Relaxed structures: P-4m2 AlInP2(112) [zincblende (110)] on Cc Cu2SiSe3(010)

2 cells of AlInP2(112) on 2 of Cu2SiSe3(010), with [11-1] along [101]; the film is strained by −3.0% and −4.5% in the plane and +3.2% along its normal. The learned potential PET-MAD placed the film on the substrate, for up to three pairs of terminations. DFT then relaxed up to 6 Å on each side of the interface, with the rest of the substrate held and the rest of the film rigid, and the same atoms of each slab alone.

The interface (18 Al, 32 Cu, 18 In, 36 P, 48 Se and 16 Si atoms), relaxed in r2SCAN+rVV10:
168
Lattice="-4.5452 6.3166 0 -8.761 -6.3166 0 0 0 53.76" pbc="T T F"
Se -10.939 -0.908 6.596
Se -4.286 -0.908 6.596
Se -8.693 -3.877 6.755
Se -6.585 2.44 6.755
Si -10.57 -2.92 7.451
Si -8.462 3.396 7.451
Cu -12.743 0.263 7.601
Cu -6.09 0.263 7.601
Cu -10.049 -0.162 8.695
Cu -3.396 -0.162 8.695
Se -9.907 2.298 8.748
Se -3.254 2.298 8.748
Cu -7.656 -3.243 8.841
Cu -5.548 3.074 8.841
Se -7.686 -0.817 8.967
Se -5.579 5.5 8.967
Cu -4.398 -3.156 10.756
Se -11.027 -0.764 10.81
Se -4.374 -0.764 10.81
Si -6.551 -0.161 10.784
Cu -2.29 3.161 10.756
Si -4.443 6.156 10.784
Se -8.753 -4.074 10.864
Se -6.645 2.242 10.864
Se -7.706 -0.912 12.708
Se -5.598 5.404 12.708
Si -7.582 -3.311 12.779
Cu -9.979 -0.002 12.804
Cu -3.326 -0.002 12.804
Se -9.957 2.386 12.778
Se -3.304 2.386 12.778
Si -5.474 3.006 12.779
Se -8.721 -3.958 14.617
Se -6.614 2.358 14.617
Cu -13.252 -0.017 14.652
Cu -6.598 -0.017 14.652
Cu -10.979 -3.175 14.767
Se -10.994 -0.8 14.802
Se -4.341 -0.8 14.802
Cu -8.871 3.141 14.767
Cu -7.707 -3.161 16.616
Se -7.684 -0.773 16.642
Si -9.854 -0.152 16.64
Si -3.201 -0.152 16.64
Cu -5.599 3.156 16.616
Se -5.577 5.544 16.642
Se -9.979 2.246 16.711
Se -3.326 2.246 16.711
Se -8.738 -3.931 18.62
Si -10.909 -3.311 18.622
Se -11.033 -0.912 18.551
Se -4.38 -0.912 18.551
Cu -6.653 -0.002 18.646
Se -6.63 2.386 18.62
Si -8.801 3.006 18.622
Cu -4.545 6.314 18.646
Cu -9.925 -0.017 20.495
Cu -3.272 -0.017 20.495
Se -9.94 2.358 20.46
Se -3.287 2.358 20.46
Cu -7.652 -3.175 20.61
Se -7.667 -0.8 20.645
Cu -5.544 3.141 20.61
Se -5.56 5.517 20.645
Se -11.011 -0.773 22.484
Se -4.358 -0.773 22.484
Si -13.181 -0.152 22.483
Si -6.528 -0.152 22.483
Cu -8.925 3.156 22.458
Cu -2.272 3.156 22.458
Se -8.76 -4.071 22.554
Se -6.652 2.246 22.554
Se -7.715 -0.913 24.397
Se -3.308 2.345 24.429
Se -9.956 2.368 24.431
Se -5.604 5.399 24.395
Si -7.573 -3.315 24.463
Cu -9.983 -0.013 24.503
Cu -3.343 -0.041 24.528
Si -5.462 3 24.456
Se -8.718 -3.951 26.301
Cu -13.225 -0.006 26.32
Cu -6.584 0.007 26.311
Se -6.595 2.375 26.303
Cu -10.96 -3.196 26.37
Cu -8.842 3.123 26.39
Se -10.996 -0.843 26.493
Se -4.369 -0.825 26.539
Se -10.052 2.206 28.238
Se -5.7 5.476 28.218
Se -7.73 -0.777 28.283
Se -3.247 2.271 28.338
Cu -5.54 3.057 28.348
Cu -7.742 -3.195 28.363
Si -9.962 -0.096 28.367
Si -3.319 -0.048 28.395
P -11.004 -0.92 30.192
P -6.536 2.282 30.162
P -8.643 -3.776 30.305
P -4.349 -0.716 30.298
Al -6.625 0.008 30.337
In -8.761 -6.224 30.38
Al -10.881 -3.281 30.37
In -8.839 3.072 30.385
P -7.608 -0.881 32.285
P -3.255 2.297 32.291
In -5.631 3.058 32.337
Al -7.7 -3.212 32.363
In -9.952 -0.044 32.359
Al -3.261 -0.027 32.362
P -5.464 -3.874 32.506
P -5.599 5.551 32.487
P -4.304 -0.856 34.326
P -8.688 -4.026 34.354
P -11.037 -0.729 34.532
Al -13.269 -0.037 34.453
In -6.654 -0.042 34.453
Al -8.882 3.128 34.462
In -2.271 3.101 34.454
P -6.658 2.439 34.553
P -9.908 2.298 36.42
P -5.527 5.456 36.42
In -7.708 -3.215 36.518
In -3.327 -0.057 36.518
Al -9.94 -0.03 36.522
Al -5.56 3.128 36.522
P -7.722 -0.731 36.621
P -3.342 2.427 36.621
P -10.968 -0.852 38.489
P -6.588 2.307 38.489
Al -11 -3.18 38.592
Al -6.62 -0.022 38.592
In -8.933 3.11 38.587
In -4.552 6.269 38.587
P -8.783 -3.881 38.69
P -4.402 -0.723 38.69
P -7.648 -0.843 40.558
P -3.267 2.315 40.558
Al -7.68 -3.171 40.66
In -9.993 -0.039 40.656
Al -3.3 -0.013 40.66
In -5.612 3.119 40.656
P -5.462 -3.872 40.759
P -1.082 -0.714 40.759
P -8.666 -3.962 42.662
P -4.285 -0.804 42.662
Al -13.268 0.019 42.695
In -6.645 -0.026 42.686
In -2.264 3.132 42.686
Al -8.887 3.178 42.695
P -11.052 -0.697 42.848
P -6.672 2.461 42.848
P -9.945 2.331 44.636
P -5.564 5.489 44.636
In -7.739 -3.167 44.912
P -7.729 -0.675 44.861
Al -9.955 0.007 44.857
In -3.359 -0.009 44.912
P -3.349 2.483 44.861
Al -5.574 3.165 44.857
Al -10.69 -2.872 46.43
Al -6.31 0.286 46.43
In -12.998 0.18 46.463
In -8.617 3.338 46.463
P -10.738 -0.648 46.993
P -6.357 2.51 46.993
P -8.733 -3.791 47.193
P -4.353 -0.633 47.193

The strained slab of P-4m2 AlInP2(112) [zincblende (110)] alone (18 Al, 18 In and 36 P atoms), relaxed in r2SCAN+rVV10:
72
Lattice="-4.5452 6.3166 0 -8.761 -6.3166 0 0 0 30.24" pbc="T T F"
P -10.877 -0.833 6.494
P -6.496 2.326 6.494
P -8.54 -3.705 6.695
P -4.16 -0.546 6.695
In -13.011 0.192 7.201
In -8.631 3.351 7.201
Al -10.639 -2.976 7.276
Al -6.258 0.182 7.276
Al -7.678 -3.196 8.842
P -7.622 -0.859 8.845
In -9.989 -0.068 8.776
Al -3.297 -0.038 8.842
P -3.241 2.3 8.845
In -5.609 3.09 8.776
P -5.458 -3.901 9.052
P -1.077 -0.743 9.052
P -8.68 -4.007 10.859
P -4.3 -0.849 10.859
P -11.014 -0.694 11.039
Al -13.253 -0.024 11.008
In -6.646 -0.022 11.014
P -6.634 2.465 11.039
Al -8.872 3.134 11.008
In -2.265 3.136 11.014
In -7.717 -3.205 13.049
In -3.336 -0.047 13.049
P -9.917 2.308 12.951
P -5.536 5.466 12.951
Al -9.949 -0.02 13.053
Al -5.569 3.138 13.053
P -7.731 -0.721 13.151
P -3.351 2.437 13.151
P -10.977 -0.842 15.02
P -6.597 2.317 15.02
Al -11.01 -3.17 15.122
Al -6.629 -0.011 15.122
In -8.942 3.121 15.118
In -4.561 6.279 15.118
P -8.792 -3.871 15.22
P -4.411 -0.712 15.22
P -7.657 -0.833 17.089
P -3.277 2.326 17.089
Al -7.689 -3.161 17.191
In -10.002 -0.029 17.187
Al -3.309 -0.003 17.191
In -5.622 3.129 17.187
P -5.472 -3.862 17.289
P -1.091 -0.704 17.289
Al -8.732 -6.287 19.225
P -8.675 -3.952 19.193
Al -4.351 -3.129 19.225
P -4.294 -0.794 19.193
In -6.654 -0.016 19.217
In -2.273 3.143 19.217
P -11.062 -0.687 19.379
P -6.681 2.472 19.379
P -9.954 2.341 21.166
P -5.573 5.5 21.166
In -7.748 -3.157 21.443
P -7.738 -0.665 21.391
Al -9.964 0.017 21.388
In -3.368 0.001 21.443
P -3.358 2.493 21.391
Al -5.583 3.175 21.388
Al -10.7 -2.862 22.961
In -13.007 0.19 22.994
Al -6.319 0.297 22.961
In -8.627 3.349 22.994
P -10.747 -0.638 23.523
P -6.367 2.521 23.523
P -8.742 -3.781 23.724
P -4.362 -0.623 23.724
